Monoclinic Zn3AsBrCl2 from first principles

Zn3AsBrCl2 was modelled from Zn3AsCl3 (Pm; itself a constructed crystal) by replacing 33.3% of the Cl by Br in an ordered pattern.

Structure relaxed by r2SCAN in our DFT code. Also run on that structure: the hybrid HSE06 (VASP). Relaxed separately: PBEsol (our DFT code) and the machine-learned potential PET-OMAD-S.

Computing times, on virtual CPUs of a shared AMD EPYC server
Method | k-points | One run
r2SCAN (our DFT code) | 4×7×4 | 75 s on 1 CPU
PBEsol (our DFT code) | 4×7×4 | 40 s on 1 CPU
r2SCAN+rVV10 (VASP) | 4×7×4 | not given
B1WC (VASP) | 2×4×2 | not given
HSE06 (VASP) | 2×4×2 | not given
PET-OMAD-S | n/a | under 1 s on 1 CPU
One run is the wall time to compute the 7-atom cell from scratch, at fixed geometry with those k-points, plus any analysis of its bands, orbitals and charges, which differs between methods.

The formation energy's elemental references include the Br2 molecule.

data_Zn3AsBrCl2
_symmetry_space_group_name_H-M 'Pm'
_symmetry_Int_Tables_number 6
_cell_length_a 6.588
_cell_length_b 4.046
_cell_length_c 6.731
_cell_angle_alpha 90
_cell_angle_beta 94.47
_cell_angle_gamma 90
loop_
_atom_site_label
_atom_site_fract_x
_atom_site_fract_y
_atom_site_fract_z
Br1 0.8848 0 0.3354
Cl1 0.8368 0.5 0.8516
Cl2 0.4248 0.5 0.4515
Zn1 0.0003 0 0.0001
Zn2 0.5175 0 0.2669
Zn3 0.4564 0.5 0.8119
As1 0.3492 0 0.9458

Property | Method and value
Band gap (eV) | r2SCAN gives 1.53, HSE06 gives 2.07, PBEsol gives 0.97
Formation energy (eV/atom) | r2SCAN gives −0.912, PBEsol gives −0.736, PET-OMAD-S gives −0.730
Volume per atom (Å³) | r2SCAN gives 25.55, PBEsol gives 25.17, PET-OMAD-S gives 25.18
Mean static permittivity | r2SCAN gives 8.8
Bulk modulus (GPa) | PBEsol gives 27, PET-OMAD-S gives 29
Harmonic-mean electron mass (m_e) | r2SCAN gives 0.245, PBEsol gives 0.205

In r2SCAN the gap is direct.

At 0 K, r2SCAN finds no imaginary vibration at the zone centre. Its r2SCAN energy of mixing from Zn3AsCl3 and Zn3AsBr3 in the Pm structure is +4 meV/atom.